Relaxed structures from a DFT study of a free-standing (100) film of 10 cation layers cut from tetragonal (P42/nmc) ZrO2; indexed on a 3.6 × 3.6 × 5.2 Å cell, bare

They can include metastable forms, forms that only their symmetry keeps from distorting, and reference structures, such as a clean host or a free molecule. Many lattices were held, and may come from another functional. Learned potentials proposed many of the starting structures, and made any amorphous part.

A film (40 O and 20 Zr atoms), relaxed in r2SCAN+rVV10:
60
Lattice="5.2038 0 0 0 7.1895 0 0 0 31.3" pbc="T T F"
O 3.153 5.434 7.003
O 1.016 1.906 7.35
O 3.457 1.771 7.572
Zr 2.245 3.673 7.723
O 0.856 5.364 7.715
Zr 2.298 7.114 7.704
Zr 4.926 1.816 8.947
O 3.638 3.806 9.244
O 3.634 6.98 9.276
O 1.031 0.167 9.383
O 1.046 3.453 9.455
Zr 5.178 5.402 9.494
O 4.162 1.824 10.986
O 1.474 5.422 11.006
Zr 2.591 0.029 11.182
Zr 2.589 3.575 11.19
O 4.028 5.37 11.301
O 1.637 1.786 11.438
O 3.664 0.116 12.939
Zr 5.192 1.807 12.868
O 1.059 3.676 12.898
O 3.666 3.476 12.974
Zr 5.189 5.399 13
O 1.067 7.122 12.975
Zr 2.587 0.023 14.749
O 1.539 1.823 14.693
O 4.133 5.423 14.732
O 4.162 1.762 14.777
Zr 2.609 3.581 14.769
O 1.551 5.369 14.813
O 1.043 0.023 16.489
Zr 5.189 1.812 16.535
O 3.637 3.628 16.525
O 1.055 3.569 16.611
Zr 0.007 5.37 16.553
O 3.665 7.158 16.571
O 4.129 1.914 18.328
O 1.525 5.46 18.33
Zr 2.608 7.182 18.302
O 1.533 1.715 18.404
Zr 2.603 3.585 18.434
O 4.132 5.275 18.362
O 0.951 3.604 19.863
O 3.765 0.019 20.003
Zr 0.001 1.816 20.112
Zr 5.201 5.363 20.121
O 3.629 3.569 20.316
O 1.114 7.161 20.297
Zr 2.613 7.18 21.81
O 1.541 1.939 21.851
O 1.553 5.224 21.916
O 4.155 5.598 22.028
O 4.152 1.585 22.056
Zr 2.861 3.577 22.355
O 1.727 0.024 23.587
Zr 0.336 1.716 23.58
Zr 0.287 5.463 23.597
O 4.328 3.616 23.733
O 1.564 3.496 23.951
O 4.633 7.148 24.297

A film (40 O and 20 Zr atoms), relaxed in r2SCAN+rVV10:
60
Lattice="5.2038 0 0 0 7.1895 0 0 0 30.7" pbc="T T F"
O 0.324 1.796 7.021
O 0.324 5.391 7.021
O 2.771 1.797 7.087
O 2.771 5.391 7.087
Zr 1.467 3.594 7.395
Zr 1.467 7.188 7.395
Zr 4.13 1.796 8.584
Zr 4.13 5.391 8.584
O 0.075 3.593 8.852
O 0.075 7.188 8.852
O 2.748 -0.001 8.957
O 2.748 3.594 8.957
O 3.7 1.797 10.715
O 3.7 5.391 10.715
O 1.157 1.797 10.861
O 1.157 5.391 10.861
Zr 2.17 3.594 11.009
Zr 2.17 7.189 11.009
Zr 4.867 1.797 12.418
Zr 4.867 5.391 12.418
O 0.715 -0.001 12.61
O 3.37 0 12.632
O 0.715 3.594 12.61
O 3.37 3.595 12.632
O 4.102 1.797 14.407
O 4.102 5.391 14.407
O 1.537 1.797 14.476
O 1.537 5.392 14.476
Zr 2.553 0 14.603
Zr 2.553 3.595 14.603
Zr 0.042 1.797 16.095
Zr 0.042 5.392 16.094
O 1.058 0 16.22
O 1.058 3.595 16.22
O 3.696 0 16.291
O 3.696 3.595 16.291
O 1.888 1.798 18.091
O 4.437 1.797 18.067
O 1.888 5.393 18.091
O 4.437 5.392 18.067
Zr 2.94 0.001 18.284
Zr 2.94 3.595 18.284
Zr 0.433 1.798 19.691
Zr 0.433 5.393 19.691
O 1.447 0.001 19.84
O 1.447 3.595 19.84
O 4.108 0 19.985
O 4.108 3.595 19.985
O 5.06 1.798 21.743
O 5.06 5.392 21.743
O 2.529 1.798 21.848
O 2.529 5.393 21.848
Zr 3.677 0.001 22.116
Zr 3.677 3.595 22.116
Zr 1.136 1.798 23.305
Zr 1.136 5.393 23.305
O 5.035 0 23.614
O 5.035 3.595 23.614
O 2.277 0.001 23.679
O 2.277 3.596 23.679

A film (40 O and 20 Zr atoms), relaxed in r2SCAN+rVV10:
60
Lattice="5.2038 0 0 0 7.1895 0 0 0 30.7" pbc="T T F"
O 0.091 1.8 6.977
O 2.535 1.801 7.045
O 0.091 5.395 6.977
O 2.535 5.396 7.045
Zr 1.236 0.003 7.36
Zr 1.236 3.598 7.36
Zr 3.9 1.801 8.534
Zr 3.9 5.396 8.534
O 5.043 0.003 8.805
O 5.043 3.598 8.805
O 2.52 0.004 8.923
O 2.52 3.599 8.923
O 3.511 1.801 10.68
O 3.511 5.396 10.68
O 0.981 1.801 10.816
O 0.981 5.396 10.816
Zr 2.006 0.004 10.998
Zr 2.006 3.598 10.998
Zr 4.711 1.801 12.355
Zr 4.711 5.396 12.355
O 0.555 0.004 12.563
O 3.226 0.005 12.617
O 0.555 3.599 12.563
O 3.226 3.599 12.617
O 4.078 1.801 14.397
O 4.078 5.396 14.397
O 1.533 1.802 14.48
O 1.533 5.397 14.48
Zr 2.557 0.005 14.643
Zr 2.557 3.599 14.643
Zr 0.06 1.802 16.061
Zr 0.06 5.397 16.061
O 1.086 0.005 16.226
O 1.086 3.599 16.226
O 3.744 0.005 16.305
O 3.744 3.6 16.305
O 2.051 1.803 18.137
O 4.585 1.802 18.084
O 2.051 5.398 18.137
O 4.585 5.397 18.084
Zr 3.098 0.006 18.343
Zr 3.098 3.6 18.343
Zr 0.599 1.803 19.704
Zr 0.599 5.398 19.704
O 1.622 0.006 19.883
O 1.622 3.601 19.883
O 4.295 0.006 20.02
O 4.295 3.6 20.02
O 0.08 1.803 21.778
O 0.08 5.398 21.778
O 2.76 1.804 21.894
O 2.76 5.398 21.894
Zr 3.904 0.006 22.166
Zr 3.904 3.601 22.166
Zr 1.364 1.804 23.341
Zr 1.364 5.399 23.341
O 0.064 0.006 23.655
O 2.508 0.007 23.723
O 0.064 3.6 23.655
O 2.508 3.601 23.723
